Relaxed structures: amorphous SiO2/HfO2 with an oxide layer of 75% Al and 25% U

Each slab has the added oxide between SiO2 below and HfO2 above. Learned potentials melted, quenched and relaxed it. DFT then relaxed only its middle, for up to 12 steps.

A slab (Al6Hf24O111Si24U2), relaxed in r2SCAN:
167
Lattice="10.5 0 0 0 10.5 0 0 0 29" pbc="T T F"
O 0.84 8.941 5.195
O 9.098 7.178 5.437
O 5.346 7.885 5.514
O 3.725 9.862 5.458
O 6.382 10.398 5.649
O 8.989 4.465 5.7
O 1.665 0.791 5.762
O 8.192 1.866 5.855
O 2.261 3.598 5.926
O 4.191 5.452 5.891
O 6.791 5.821 5.915
Si 2.143 9.735 5.899
Si 9.937 8.491 5.974
Si 5.168 9.394 6.082
O 8.937 9.77 6.064
Si 8.383 5.905 6.184
Si 5.375 6.476 6.313
Si 7.77 0.373 6.363
Si 1.586 2.216 6.524
Si 9.028 3.075 6.551
O 0.037 2.566 6.73
Si 2.922 4.879 6.718
O 1.899 6.135 6.957
O 2.336 8.826 7.26
O 10.449 7.977 7.429
Si 1.474 7.513 7.737
O 5.347 9.317 7.71
O 8.534 5.994 7.809
O 2.355 1.893 7.911
O 5.153 6.781 7.91
O 7.542 0.557 7.958
O 8.458 3.424 8.049
O 3.437 4.273 8.149
Si 5.214 8.133 8.825
Si 8.52 4.809 8.92
Si 2.932 2.97 8.964
O 1.647 7.46 9.344
O 4.186 2.246 9.544
Si 7.72 0.746 9.565
O 9.937 5.093 9.648
O 9.305 1.001 9.839
O 4.067 8.561 9.801
O 6.657 1.895 9.94
O 7.248 5.001 9.898
O 6.433 7.567 9.947
O 1.85 3.489 10.046
O 0.478 9.542 10.537
Si 5.202 1.798 10.651
Si 7.105 6.354 10.824
Si 1.313 8.161 10.773
O 7.385 10.175 10.811
Si 10.247 0.41 11.037
Si 10.065 5.723 11.141
O 4.71 0.404 11.266
Al 4.093 9.316 11.325
O 0.72 1.629 11.426
O 8.653 6.516 11.382
Si 1.17 3.186 11.472
O 0.608 6.906 11.54
O 2.487 8.633 11.838
O 5.179 2.869 11.866
O 0.055 4.343 11.893
O 6.356 5.985 12.228
O 3.518 6.109 12.302
O 9.385 0.037 12.371
Si 7.761 0.078 12.385
O 2.299 3.287 12.63
O 7.337 1.64 12.739
O 4.865 8.694 12.795
Si 5.998 2.444 13.175
O 7.113 9.732 13.58
U 3.539 7.251 13.66
Si 6.438 5.48 13.772
O 6.344 3.85 13.893
O 5.092 1.321 14.061
Si 1.79 3.53 14.141
O 0.331 2.807 14.249
Al 5.524 9.932 14.256
O 1.925 5.142 14.474
O 5.159 6.198 14.516
O 7.767 5.924 14.63
O 4.091 9.054 14.957
O 2.783 2.79 15.195
Al 9.952 2.787 15.711
O 2.553 7.336 15.685
Hf 4.027 1.501 15.884
Al 1.5 5.824 16.028
O 5.686 0.111 16.142
O 8.415 3.562 16.109
Hf 8.837 5.462 16.206
O 5.328 3.351 16.263
O 10.471 6.774 16.308
O 0.336 4.246 16.391
O 2.593 0.139 16.521
Al 3.134 8.882 16.458
O 10.266 1.696 17.054
O 7.389 5.745 17.714
O 1.992 5.645 17.802
O 4.5 8.711 17.751
O 4.552 1.729 17.892
O 1.951 8.722 17.91
Hf 0.785 0.206 17.991
U 5.949 3.617 17.985
O 4.785 5.439 17.963
O 9.991 9.057 17.97
Hf 5.903 0.056 18.124
O 7.105 8.863 18.12
O 7.128 1.855 18.258
O 1.841 2.04 18.308
Hf 0.409 3.535 18.347
Hf 0.429 7.257 18.316
O 9.945 5.399 18.372
Hf 5.805 7.175 18.357
Hf 3.156 5.388 19.447
O 9.623 0.485 19.454
O 9.231 3.288 19.453
Hf 3.185 8.835 19.543
Hf 8.589 9.171 19.484
O 4.421 -0.001 19.649
Hf 3.301 1.765 19.57
O 4.205 3.594 19.563
Hf 8.399 5.48 19.586
Al 8.353 1.713 19.697
O 6.783 4.004 19.807
O 4.314 7.137 19.77
O 9.446 7.32 19.759
O 1.829 0.045 19.874
O 7.149 0.191 20.002
O 1.62 3.949 19.972
O 6.931 7 19.988
O 1.748 7.168 19.974
O 2.89 1.927 21.62
O 8.138 1.938 21.612
O 2.892 5.433 21.619
O 8.141 5.424 21.612
O 2.888 8.929 21.62
O 8.136 8.926 21.611
O 0.364 1.931 21.806
O 5.612 1.931 21.807
O 0.367 5.432 21.811
O 5.615 5.43 21.805
O 0.362 8.931 21.806
O 5.61 8.931 21.807
Hf 1.481 0.181 22.102
Hf 6.728 0.181 22.095
Hf 1.484 3.681 22.102
Hf 6.735 3.681 22.097
Hf 1.483 7.182 22.104
Hf 6.73 7.181 22.094
Hf 4.149 1.929 23.202
Hf 9.396 1.93 23.196
Hf 4.152 5.429 23.2
Hf 9.396 5.428 23.198
Hf 4.146 8.929 23.203
Hf 9.394 8.929 23.195
O 0.045 0.18 23.624
O 2.855 0.179 23.574
O 5.298 0.18 23.627
O 8.104 0.182 23.56
O 0.049 3.679 23.626
O 2.86 3.682 23.572
O 5.302 3.68 23.625
O 8.107 3.682 23.573
O 0.046 7.182 23.627
O 2.858 7.182 23.576
O 5.3 7.179 23.623
O 8.106 7.178 23.564

A slab (Al6Hf24O111Si24U2), relaxed in r2SCAN:
167
Lattice="10.5 0 0 0 10.5 0 0 0 29" pbc="T T F"
O 9.739 0.756 5.3
O 1.187 9.284 5.43
O 9.006 8.667 5.628
O 8.738 3.546 5.727
O 8.251 6.157 5.711
Si 10.173 9.781 5.886
O 3.973 8.956 6.029
O 6.047 0.08 6.145
O 2.245 6.961 6.087
Si 9.345 2.083 6.211
O 5.645 2.652 6.236
O 3.972 4.904 6.236
O 6.487 8.022 6.298
Si 2.411 8.58 6.301
Si 8.047 7.609 6.425
Si 8.325 4.835 6.648
Si 5.438 9.182 6.704
O 3.032 2.526 6.754
Si 6.451 1.424 6.948
O 0.265 2.458 6.877
Si 4.377 3.445 6.868
Si 2.793 5.747 7.015
O 8.058 1.578 7.071
Si 1.647 2.975 7.509
O 1.712 4.614 7.487
O 6.914 4.845 7.495
O 10.213 9.863 7.507
O 9.506 5.06 7.761
O 2.159 9.079 7.837
O 8.411 7.379 8.034
O 3.34 6.514 8.327
O 5.422 9.258 8.347
O 4.755 3.789 8.428
O 0.404 7.352 8.43
O 5.941 1.275 8.481
Si 0.667 8.96 8.451
Si 9.608 6.411 8.659
O 1.731 2.239 8.938
Si 6.05 4.673 8.876
Si 6.106 10.379 9.289
O 7.71 10.269 9.575
O 5.408 5.926 9.674
O 9.632 1.716 9.759
Si 3.802 6.151 9.829
O 7.063 3.984 9.942
O 0.644 9.626 9.904
Si 0.658 2.136 10.144
O 9.438 6.3 10.274
Si 8.494 0.82 10.536
O 2.966 4.927 10.497
O 5.364 10.309 10.682
O 0.658 3.606 10.791
O 3.507 7.406 10.785
O 1.172 1.071 11.291
O 7.378 1.768 11.252
Si 7.21 3.401 11.448
Si 0.369 9.977 11.496
Si 1.804 4.49 11.551
O 9.306 10.46 11.65
Si 10.136 6.712 11.674
O 0.262 8.245 11.83
O 0.925 5.796 11.99
Si 4.648 0.15 12.056
O 3.958 1.562 12.121
O 8.569 3.823 12.23
O 5.9 3.854 12.313
Si 3.783 7.904 12.279
O 3.49 9.511 12.254
O 2.334 3.656 12.8
O 5.274 7.627 12.787
O 9.224 6.754 13.003
O 0.989 10.131 13.111
Hf 2.267 1.647 13.197
O 5.667 10.367 13.326
O 2.68 7.354 13.376
Al 9.42 3.086 13.552
O 0.388 2.174 13.938
Si 5.778 4.156 13.934
U 0.922 8.203 14.129
Al 5.66 8.648 14.128
O 8.512 1.706 14.182
O 6.915 5.219 14.279
Al 8.491 5.81 14.259
O 4.419 4.955 14.54
O 5.955 2.712 14.628
O 9.687 4.502 14.587
O 2.928 0.82 14.817
Hf 6.714 0.895 14.808
O 7.129 9.104 14.881
O 9.779 9.159 14.916
Hf 10.076 0.733 15.173
O 0.991 6.552 15.347
O 4.408 8.417 15.322
O 1.889 9.143 15.51
Al 0.407 4.92 15.783
O 8.53 6.709 15.795
Al 3.584 9.969 15.833
U 3.409 5.972 16.029
O 5.246 0.49 16.107
O 2.045 4.437 16.115
O 8.248 0.425 16.268
Hf 8.293 8.69 16.469
O 10.498 1.447 16.886
O 9.98 4.883 17.267
Al 8.398 5.766 17.312
O 4.205 4.853 17.449
O 2.943 7.123 17.527
O 7.257 4.52 17.582
O 9.915 9.37 17.575
O 3.695 9.783 17.655
O 6.84 9.402 17.77
Hf 5.367 0.523 18.091
Hf 9.042 0.848 18.184
O 8.202 7.28 18.243
O 7.08 1.587 18.501
O 4.186 2.017 18.626
O 9.353 2.665 19.001
O 0.305 6.581 19.092
Hf 3.602 8.483 19.14
Hf 7.335 3.502 19.215
Hf 3.793 3.798 19.156
Hf 0.01 4.527 19.189
O 5.198 7.246 19.219
Hf 0.002 8.459 19.295
Hf 6.826 8.241 19.389
O 1.935 4.389 19.735
O 1.783 9.272 19.693
O 5.515 4.368 19.848
O 5.257 9.779 19.78
O 8.868 9.817 19.802
O 8.69 4.93 19.886
O 3.606 8.562 21.448
O 0.072 3.309 21.452
O 3.597 3.31 21.455
O 7.085 3.307 21.458
O 0.087 8.56 21.45
O 7.096 8.559 21.453
O 0.087 0.588 21.643
O 3.592 0.589 21.641
O 7.09 0.589 21.65
O 0.089 5.835 21.65
O 3.595 5.837 21.651
O 7.09 5.838 21.656
Hf 1.839 4.729 21.935
Hf 5.342 4.724 21.944
Hf 8.836 4.723 21.941
Hf 1.841 9.978 21.928
Hf 5.343 9.974 21.931
Hf 8.838 9.974 21.934
Hf 0.084 2.061 23.035
Hf 3.589 2.06 23.036
Hf 7.087 2.061 23.043
Hf 0.093 7.312 23.036
Hf 3.597 7.315 23.035
Hf 7.095 7.314 23.042
O 1.831 3.359 23.402
O 5.336 3.357 23.42
O 8.83 3.358 23.419
O 1.848 8.612 23.399
O 5.347 8.611 23.411
O 8.843 8.61 23.413
O 1.837 0.92 23.453
O 5.334 0.914 23.459
O 8.839 0.914 23.461
O 1.843 6.173 23.459
O 5.342 6.169 23.467
O 8.846 6.167 23.465

A slab (Al6Hf24O111Si24U2), relaxed in r2SCAN:
167
Lattice="10.5 0 0 0 10.5 0 0 0 29" pbc="T T F"
O 8.508 2.124 5.385
O 2.84 7.321 5.435
O 8 7.351 5.395
O 0.157 7.94 5.352
O 0.565 1.267 5.539
O 2.162 9.77 5.549
O 5.884 2.443 5.624
O 5.411 6.386 5.599
O 3.276 1.653 5.755
O 7.429 4.682 5.753
O 9.048 9.944 5.75
Si 1.643 8.293 5.932
Si 9.534 1 6.017
Si 9.2 8.319 6.001
Si 7.337 3.072 6.058
Si 6.974 6.236 6.071
Si 1.981 0.748 6.164
Si 3.934 6.487 6.294
O 3.195 5.057 6.519
Si 4.66 1.943 6.574
O 4.979 0.571 7.389
O 1.437 8.235 7.529
O 9.583 1.3 7.621
O 9.196 7.953 7.604
O 7.467 2.858 7.666
O 4.41 3.12 7.663
O 7.012 6.582 7.672
O 4.149 7.168 7.735
O 1.915 0.639 7.81
Si 3.121 4.091 7.807
O 1.792 3.168 7.939
O 7.395 0.229 8.236
Si 8.22 1.629 8.424
Si 5.835 0.018 8.643
Si 8.152 7.243 8.633
O 5.572 8.944 8.769
Si 1.863 1.843 8.901
Si 4.477 7.841 9.12
Si 1.573 8.199 9.107
O 3.342 4.866 9.212
O 3.085 8.507 9.582
O 3.184 2.067 9.829
O 8.671 6.183 9.808
O 1.071 6.821 9.773
O 7.734 8.311 9.85
O 0.641 9.343 9.755
O 0.739 1.433 9.998
O 8.417 1.981 9.958
O 5.27 0.608 10.072
O 4.912 6.703 10.164
Si 4.013 5.395 10.603
Si 1.111 0.024 10.723
Si 3.908 1.054 10.886
Si 8.045 7.177 10.984
O 2.665 10.487 11.14
Si 1.296 6.388 11.33
Si 8.29 2.272 11.53
O 4.806 4.349 11.488
O 0.279 5.124 11.493
O 2.809 5.928 11.547
O 7.353 3.481 11.848
O 6.859 6.547 11.863
O 0.197 10.281 12.05
O 9.859 2.639 12.085
O 8.862 7.768 12.324
O 8.149 0.943 12.435
O 4.272 1.514 12.365
O 1.006 7.568 12.389
Si 0.007 4.048 12.636
Al 5.938 3.928 12.697
Al 10.306 8.679 12.847
Al 9.739 0.835 13.12
O 1.349 3.676 13.431
O 9.331 4.723 13.6
Hf 7.424 6.805 13.73
O 6.35 5.187 14.036
Al 4.599 1.398 14.078
O 5.726 2.788 14.1
O 9.714 9.66 14.219
O 0.193 1.494 14.424
O 4.945 10.225 14.567
O 6.689 8.134 15.062
Hf 1.487 2.853 15.219
Si 9.241 4.787 15.236
O 3.39 2.024 15.349
O 4.239 7.6 15.35
Al 6.079 3.977 15.416
O 8.689 6.367 15.355
Si 5.191 8.903 15.428
O 0.936 7.678 15.75
O 0.158 4.327 15.813
O 7.966 3.972 15.86
O 4.367 4.503 15.873
Hf 9.948 0.203 15.97
O 8.344 1.252 15.976
Al 4.322 6.176 16.355
O 0.895 1.48 16.707
O 6.032 2.88 16.887
Hf 7.644 7.301 17.011
O 5.292 9.289 17.027
O 6.019 5.988 17.143
Hf 4.067 2.764 17.276
O 7.815 9.246 17.329
Hf 7.932 2.432 17.436
O 2.942 6.274 17.489
O 10.351 9.418 17.523
O 2.229 3.612 17.587
U 1.176 7.662 17.555
O 2.564 9.086 17.733
O 9.263 6.645 17.998
O 9.547 3.709 18.1
O 3.686 1.211 18.41
O 9.375 1.299 18.441
Hf 0.672 2.501 18.429
O 6.754 1.051 18.593
U 6.358 9.65 18.79
O 6.678 7.531 18.896
O 4.535 4.033 19.051
O 1.035 6.389 19.231
Hf 2.781 5.214 19.265
Hf 5.938 5.628 19.348
Hf 2.772 10.256 19.348
Hf 9.691 5.218 19.365
Hf 9.923 10.174 19.416
O 1.106 1.004 19.632
O 7.786 4.61 19.74
O 0.978 3.974 19.893
O 4.256 6.415 19.861
O 1.03 8.979 19.857
O 4.513 9.328 19.882
O 8.16 9.348 19.947
O 2.734 5.151 21.526
O 6.231 5.158 21.523
O 9.733 5.152 21.521
O 2.735 10.399 21.525
O 6.233 10.407 21.521
O 9.73 10.402 21.522
O 2.732 2.622 21.718
O 6.232 2.63 21.716
O 9.733 2.625 21.718
O 2.732 7.872 21.719
O 6.232 7.88 21.722
O 9.733 7.875 21.712
Hf 0.983 3.739 22.007
Hf 4.481 3.742 22.007
Hf 7.983 3.743 22.004
Hf 0.983 8.988 22.004
Hf 4.481 8.991 22.009
Hf 7.983 8.993 22.005
Hf 2.732 1.153 23.109
Hf 6.232 1.156 23.106
Hf 9.731 1.154 23.107
Hf 2.732 6.402 23.111
Hf 6.232 6.406 23.11
Hf 9.732 6.405 23.105
O 0.982 2.3 23.536
O 4.481 2.302 23.533
O 7.981 2.304 23.531
O 0.982 5.109 23.478
O 4.483 5.11 23.482
O 7.983 5.111 23.478
O 0.979 7.551 23.533
O 4.48 7.552 23.537
O 7.985 7.553 23.532
O 0.981 10.358 23.476
O 4.483 10.36 23.482
O 7.982 10.361 23.48

A slab (Al6Hf24O111Si24U2), relaxed in r2SCAN:
167
Lattice="10.5 0 0 0 10.5 0 0 0 29" pbc="T T F"
O 2.934 7.616 5.043
O 2.021 5.082 5.196
O 2.283 10.496 5.411
O 10.009 3.853 5.561
O 4.697 5.555 5.601
Si 3.159 6.142 5.726
O 1.854 2.555 5.816
O 7.084 4.106 5.817
Si 2.674 8.983 5.924
Si 1.091 3.98 5.995
O 6.705 0.15 6.175
Si 2.622 1.268 6.394
O 4.266 1.364 6.382
Si 8.585 3.684 6.408
O 9.384 10.019 6.371
Si 6.032 5.204 6.491
O 4.204 9.258 6.502
O 6.965 6.523 6.744
Si 5.177 0.056 6.781
O 8.49 2.088 6.752
O 1.292 8.655 6.756
Si 8.154 0.487 6.902
O 9.471 7.399 6.974
Si 10.236 8.835 7.167
O 2.877 6.383 7.314
O 1.141 4.42 7.561
O 8.774 4.814 7.588
Si 8.352 6.4 7.607
O 2.164 1.002 7.954
O 5.543 4.683 7.964
O 5.476 10.496 8.344
Si 2.068 5.465 8.377
O 8.065 0.122 8.48
O 10.206 9.215 8.748
O 3.241 4.672 9.19
O 8.173 6.713 9.17
Si 4.82 4.984 9.373
O 3.109 9.531 9.36
Si 2.634 0.624 9.481
Si 9.191 10.232 9.506
O 1.275 6.258 9.569
Si 4.67 10.033 9.64
O 9.814 1.187 9.799
O 5.075 6.503 9.928
O 4.124 1.01 10.127
O 5.429 3.963 10.46
O 5.551 9.042 10.521
O 1.664 1.185 10.611
Si 8.523 6.56 10.743
O 8.579 9.655 10.871
Si 0.176 1.534 11.098
Si 0.901 6.657 11.121
O 9.919 7.336 11.057
Si 5.682 7.513 11.05
O 8.753 5.043 11.307
O 0.038 3.07 11.446
O 7.206 7.167 11.442
O 1.992 7.641 11.82
Si 4.979 3.635 11.966
O 3.699 2.683 12.084
Si 9.941 4.355 12.202
O 0.703 5.401 12.15
O 10.198 0.588 12.335
Si 8.736 10.306 12.355
O 7.641 0.973 12.524
O 4.869 7.5 12.456
O 2.614 10.13 12.578
O 4.476 4.977 12.727
O 6.245 3.1 12.801
Si 2.109 8.697 13.064
Hf 3.517 1.219 13.303
O 8.565 9.219 13.491
Si 6.681 1.736 13.566
O 9.438 3.896 13.673
O 5.354 0.84 13.824
O 0.744 8.727 13.88
O 6.628 6.13 14.232
U 4.633 6.363 14.169
O 3.228 8.341 14.278
Al 9.684 8.471 14.546
O 2.662 5.786 14.681
O 2.926 2.085 14.933
O 7.446 2.148 14.937
O 9.535 6.773 14.937
Hf 9.047 3.167 15.484
Al 7.911 6.335 15.452
O 0.563 4.138 15.855
Al 2.72 8.842 15.89
U 1.068 5.925 16.047
O 1.907 10.408 16
O 4.873 5.939 16.155
O 9.495 9.231 16.158
O 9.954 1.574 16.367
O 8.375 4.892 16.401
O 7.176 7.665 16.396
O 1.401 7.785 16.367
Al 0.199 10.478 16.504
Hf 3.201 1.628 16.795
O 4.87 3.065 16.913
O 4.112 8.432 16.904
O 4.886 0.558 17.104
Al 5.564 7.337 17.154
O 2.615 5.886 17.754
O 8.037 2.882 17.878
O 0.134 6.016 17.934
Hf 8.248 8.932 17.904
Hf 6.202 1.9 18.014
O 7.773 0.415 18.07
O 2.617 3.08 18.076
Hf 4.216 4.603 18.103
O 10.321 10.412 18.245
Al 9.358 1.592 18.283
O 2.593 0.061 18.399
O 6.184 8.59 18.447
O 10.394 3.185 18.473
Hf 9.054 4.778 18.469
O 5.523 6.137 18.507
Hf 4.314 9.647 18.596
O 8.271 6.805 18.682
O 5.602 3.382 19.316
Hf 1.59 6.469 19.524
O 1.086 8.336 19.63
O 5.372 0.64 19.663
Hf 1.485 3.275 19.751
Hf 6.696 7.096 19.899
Hf 1.106 10.319 19.893
O 3.078 4.857 19.975
O 3.921 8.339 20.08
O 8.008 9.024 20.087
O 10.044 1.402 20.165
O 2.344 1.544 20.348
O 8.214 4.428 20.268
O 0.303 5.034 20.282
Hf 6.615 10.243 21.047
Hf 6.539 3.639 21.1
O 5.657 5.591 21.102
O 7.36 1.781 21.287
O 8.054 6.757 21.46
O 6.02 8.252 21.648
O 2.493 10.061 21.647
O 2.128 3.417 21.772
O 2.347 6.676 21.787
O 0.004 10.036 21.77
Hf 3.705 1.425 21.909
Hf 9.344 5.104 22.027
O 10.39 6.895 22.025
Hf 9.31 1.282 22.061
O 4.753 3.243 22.062
Hf 3.647 5.037 22.086
Hf 3.936 8.461 22.096
O 9.999 3.2 22.266
O 4.931 10.385 22.334
Hf 9.006 8.404 22.432
O 8.003 10.198 22.43
O 7.434 4.617 22.806
Hf 6.561 6.481 22.885
O 4.566 6.628 23.147
Hf 1.312 10.134 23.36
Hf 1.136 3.249 23.466
Hf 1.25 6.787 23.485
O 2.524 1.466 23.572
O 2.605 8.513 23.726
O 0.02 1.284 23.754
O 2.516 4.892 23.795
O 0.04 5.075 23.807
O 7.836 7.608 23.837
O 0.078 8.545 23.91

A slab (Al6Hf24O111Si24U2), relaxed in r2SCAN:
167
Lattice="10.5 0 0 0 10.5 0 0 0 29" pbc="T T F"
O 0.076 7.246 5.168
O 2.615 6.814 5.344
O 3.907 4.44 5.748
O 7.717 6.801 5.697
O 5.443 2.107 5.834
O 1.752 9.341 5.809
O 6.523 4.466 5.885
Si 1.427 7.761 5.919
O 3.986 0.092 5.994
O 5.176 6.732 5.986
Si 9.23 7.217 6.097
Si 3.738 6.014 6.176
O 6.92 10.473 6.18
Si 5.208 3.607 6.311
O 9.103 8.836 6.283
Si 5.449 0.635 6.514
Si 6.545 5.991 6.453
Si 2.524 10.424 6.741
O 1.488 1.186 6.967
Si 8.323 10.082 6.95
O 9.539 5.99 7.141
O 9.348 0.839 7.152
O 10.342 3.313 7.181
O 1.266 7.563 7.536
Si 0.108 1.765 7.662
O 3.376 6.123 7.761
O 5.057 3.62 7.928
Si 10.142 4.735 7.962
O 5.37 0.556 8.133
O 6.45 5.825 8.104
O 2.964 9.984 8.26
O 7.96 9.428 8.377
Si 2.001 6.512 8.532
O 1.083 5.178 8.572
Si 5.653 4.68 8.991
Si 4.172 0.146 9.139
O 9.184 4.472 9.231
O 0.244 1.835 9.27
O 6.753 3.745 9.777
O 4.74 9.287 9.854
Si 8.508 9.484 9.903
O 2.065 7.192 10.005
O 10.046 10.003 10.019
O 3.9 1.333 10.134
O 4.553 5.199 10.066
Si 8.118 4.337 10.428
O 8.525 7.972 10.389
Si 0.161 0.89 10.588
O 2.738 3.437 10.948
O 7.53 10.359 10.899
O 7.57 5.715 11.002
O 1.649 0.879 11.25
Si 2.925 1.87 11.308
Si 4.982 8.752 11.327
Si 3.784 4.609 11.377
Si 7.697 7.191 11.53
O 6.147 7.7 11.519
Si 2.311 7.195 11.596
O 8.796 3.663 11.71
O 9.682 1.33 11.763
O 3.56 8.242 11.946
O 2.874 5.761 12.035
O 6.27 1.935 12.07
Si 6.704 0.394 12.171
O 5.274 10.047 12.245
O 4.866 4.122 12.481
O 3.7 1.842 12.722
Si 9.475 2.623 12.742
O 1.351 7.782 12.754
O 8.471 7.336 12.913
Si 5.122 2.617 13.044
O 0.387 3.077 13.345
O 7.043 10.483 13.717
O 8.484 2.187 13.924
Hf 2.884 8.514 14.132
O 9.619 9.643 14.144
O 5.071 8.111 14.302
Al 5.511 9.795 14.412
U 9.844 7.745 14.514
O 3.798 10.323 14.497
O 5.537 2.428 14.576
Al 1.023 2.974 14.965
O 0.478 6.287 15.06
O 1.406 9.144 15.204
O 1.764 1.376 15.321
O 3.169 6.926 15.346
Hf 7.355 1.438 15.373
O 2.264 4.064 15.392
Al 4.931 6.882 15.573
O 8.313 6.94 15.595
Hf 0.119 0.195 15.716
O 5.929 5.48 15.809
Al 3.422 0.964 15.877
O 5.918 10.465 16.018
O 10.159 2.774 16.076
O 8.73 0.434 16.445
Hf 1.977 5.617 16.462
O 9.924 8.693 16.539
O 7.278 2.895 16.711
Al 7.155 6.556 16.86
O 4.194 2.147 17.007
O 5.702 7.699 16.978
Hf 5.441 3.824 17.084
O 3.35 10.146 17.114
Hf 9.117 3.796 17.455
O 3.837 5.271 17.48
O 0.211 5.174 17.573
O 0.613 0.177 17.71
Hf 5.249 9.59 17.84
O 7.431 5.105 17.888
O 1.977 7.135 17.963
U 8.978 9.385 18.227
Hf 2.042 9.174 18.346
O 7.943 7.468 18.386
O 7.179 9.975 18.37
O 9.579 2.728 18.929
O 3.924 8.385 18.933
O 5.283 3.388 18.999
O 2.138 2.6 19.131
O 0.153 8.345 19.113
Hf 3.881 6.406 19.203
Hf 4.016 1.972 19.307
Hf 0.434 6.338 19.281
O 5.087 0.297 19.417
Hf 0.554 1.514 19.381
Al 7.493 6.114 19.511
O 9.385 0.086 19.792
O 9.153 5.501 19.825
O 5.733 5.9 19.763
O 2.1 10.483 19.824
O 2.174 5.494 19.857
O 0.432 6.666 21.436
O 3.915 6.666 21.437
O 7.425 6.66 21.434
O 0.428 1.419 21.455
O 3.919 1.418 21.455
O 7.425 1.414 21.452
O 0.427 4.136 21.648
O 3.927 4.137 21.648
O 7.426 4.131 21.639
O 0.43 9.39 21.638
O 3.925 9.391 21.638
O 7.427 9.386 21.631
Hf 2.177 0.009 21.935
Hf 5.677 0.004 21.93
Hf 9.178 0.004 21.931
Hf 5.677 5.248 21.922
Hf 9.177 5.247 21.922
Hf 2.176 5.254 21.926
Hf 0.427 2.667 23.042
Hf 3.926 2.667 23.041
Hf 7.427 2.665 23.038
Hf 0.429 7.914 23.022
Hf 3.925 7.915 23.023
Hf 7.427 7.912 23.017
O 2.176 1.371 23.418
O 5.677 1.369 23.408
O 9.176 1.367 23.41
O 2.175 6.621 23.401
O 5.675 6.619 23.388
O 9.178 6.616 23.39
O 5.679 9.059 23.449
O 9.175 9.057 23.448
O 2.177 3.816 23.461
O 5.68 3.813 23.46
O 9.173 3.812 23.459
O 2.177 9.064 23.454
